Relaxed structures: Pm-3m CsPbF3(100) on Fm-3m CaO(100)

1 cell of CsPbF3(100) on 2 of CaO(100), with [001] along [001]; the film is strained by −0.2% and −0.2% in the plane and +0.3% along its normal. The learned potential PET-MAD placed the film on the substrate, for up to three pairs of terminations. DFT then relaxed up to 6 Å on each side of the interface, with the rest of the substrate held and the rest of the film rigid, and the same atoms of each slab alone.

The interface (16 Ca, 4 Cs, 12 F, 16 O and 4 Pb atoms), relaxed in r2SCAN+rVV10:
52
Lattice="3.3892 3.3892 0 -3.3892 3.3892 0 0 0 50.4" pbc="T T F"
O -0.001 3.386 7.132
Ca -1.694 5.081 7.101
Ca 1.695 5.081 7.101
O -0.001 6.775 7.132
O 1.694 1.694 9.477
Ca -3.388 3.388 9.467
Ca 0.001 3.388 9.467
O 1.694 5.084 9.477
O 0 0 11.859
Ca -1.695 1.695 11.859
Ca 1.695 1.695 11.859
O 0 3.389 11.859
Ca 0 0 14.255
O -1.695 1.695 14.255
O 1.695 1.695 14.255
Ca 0 3.389 14.255
O 0 0 16.652
Ca -1.695 1.695 16.652
Ca 1.695 1.695 16.652
O 0 3.389 16.652
Ca 0 0 19.048
O -1.695 1.695 19.048
O 1.695 1.695 19.048
Ca 0 3.389 19.048
O 0.003 0.003 21.44
Ca 1.697 1.698 21.427
O -0.002 3.388 21.447
Ca 1.693 5.083 21.435
O 1.687 5.077 23.69
Ca 0.009 0.009 23.837
Ca -0.005 3.385 23.851
O 1.703 1.704 23.972
F 0.13 0.13 26.132
F -0.074 3.317 26.19
Pb 1.743 1.745 26.393
Cs 1.597 4.987 28.746
F 1.178 1.18 28.771
Pb 1.474 1.476 31.14
F -0.22 3.17 31.14
F 3.169 3.17 31.14
F 1.474 1.476 33.548
Cs 1.474 4.865 33.548
Pb 1.474 1.476 35.957
F -0.22 3.17 35.957
F 3.169 3.17 35.957
F 1.474 1.476 38.365
Cs 1.474 4.865 38.365
Pb -1.892 4.87 40.91
F -0.221 3.135 41.041
F 3.19 3.197 41.037
Cs 1.502 4.86 43.06
F 1.465 1.492 43.206

The strained slab of Pm-3m CsPbF3(100) alone (4 Cs, 12 F and 4 Pb atoms), relaxed in r2SCAN+rVV10:
20
Lattice="3.3892 3.3892 0 -3.3892 3.3892 0 0 0 30.24" pbc="T T F"
Pb 1.474 1.492 6.736
F -0.213 3.181 7.146
F 3.173 3.19 7.149
F 1.481 1.49 8.945
Cs 1.477 4.881 9.089
Pb 1.475 1.488 11.438
F -0.219 3.183 11.438
F 3.17 3.183 11.438
F 1.475 1.488 13.847
Cs 1.475 4.877 13.847
Pb 1.475 1.488 16.255
F -0.219 3.183 16.255
F 3.17 3.183 16.255
F 1.475 1.488 18.664
Cs 1.475 4.877 18.664
Pb -1.891 4.882 21.208
F -0.22 3.147 21.34
F 3.192 3.209 21.335
Cs 1.503 4.872 23.359
F 1.467 1.505 23.504

The interface (16 Ca, 4 Cs, 12 F, 16 O and 4 Pb atoms), relaxed in r2SCAN+rVV10:
52
Lattice="3.3892 3.3892 0 -3.3892 3.3892 0 0 0 50.4" pbc="T T F"
Ca -1.694 5.081 7.235
Ca 1.695 5.081 7.235
O -0.001 3.386 7.266
O -0.001 6.775 7.266
O 1.694 1.694 9.611
Ca -3.388 3.388 9.601
Ca 0.001 3.388 9.601
O 1.694 5.084 9.611
O 0 0 11.993
Ca -1.695 1.695 11.993
Ca 1.695 1.695 11.993
O 0 3.389 11.993
Ca 0 0 14.389
O -1.695 1.695 14.389
O 1.695 1.695 14.389
Ca 0 3.389 14.389
O 0 0 16.786
Ca -1.695 1.695 16.786
Ca 1.695 1.695 16.786
O 0 3.389 16.786
Ca 0 0 19.182
O -1.695 1.695 19.182
O 1.695 1.695 19.182
Ca 0 3.389 19.182
Ca -1.691 1.695 21.571
Ca 1.688 1.705 21.574
O -3.384 3.388 21.583
O -0.007 3.399 21.564
Ca -0.024 3.418 23.816
O -1.679 1.684 23.92
O 1.678 1.72 23.961
Ca -3.372 3.38 24.087
F -3.236 3.271 26.483
Cs 0.793 2.641 26.908
Pb -2.586 2.641 28.802
F -1.029 4.479 28.993
F -0.771 0.828 29.21
F -2.6 2.657 31.155
Cs 0.79 2.657 31.155
F -0.905 0.962 33.563
Pb -2.6 2.657 33.563
F -0.905 4.351 33.563
F -2.6 2.657 35.972
Cs 0.79 2.657 35.972
F -0.905 0.962 38.38
Pb -2.6 2.657 38.38
F -0.905 4.351 38.38
Cs 0.787 2.658 40.728
F -2.596 2.66 40.872
F -0.904 0.957 42.671
F -0.902 4.362 42.669
Pb -2.604 2.66 43.081

The strained slab of Pm-3m CsPbF3(100) alone (4 Cs, 12 F and 4 Pb atoms), relaxed in r2SCAN+rVV10:
20
Lattice="3.3892 3.3892 0 -3.3892 3.3892 0 0 0 30.24" pbc="T T F"
F -3.125 3.21 6.826
Cs 0.776 2.699 7.077
Pb -2.604 2.687 9.113
F -1.079 4.552 9.136
F -0.792 0.871 9.465
F -2.624 2.706 11.51
Cs 0.765 2.706 11.51
F -0.93 1.011 13.918
Pb -2.624 2.706 13.918
F -0.93 4.4 13.918
F -2.624 2.706 16.327
Cs 0.765 2.706 16.327
F -0.93 1.011 18.735
Pb -2.624 2.706 18.735
F -0.93 4.4 18.735
Cs 0.763 2.707 21.083
F -2.621 2.709 21.227
F -0.929 1.006 23.026
F -0.927 4.411 23.024
Pb -2.629 2.708 23.436
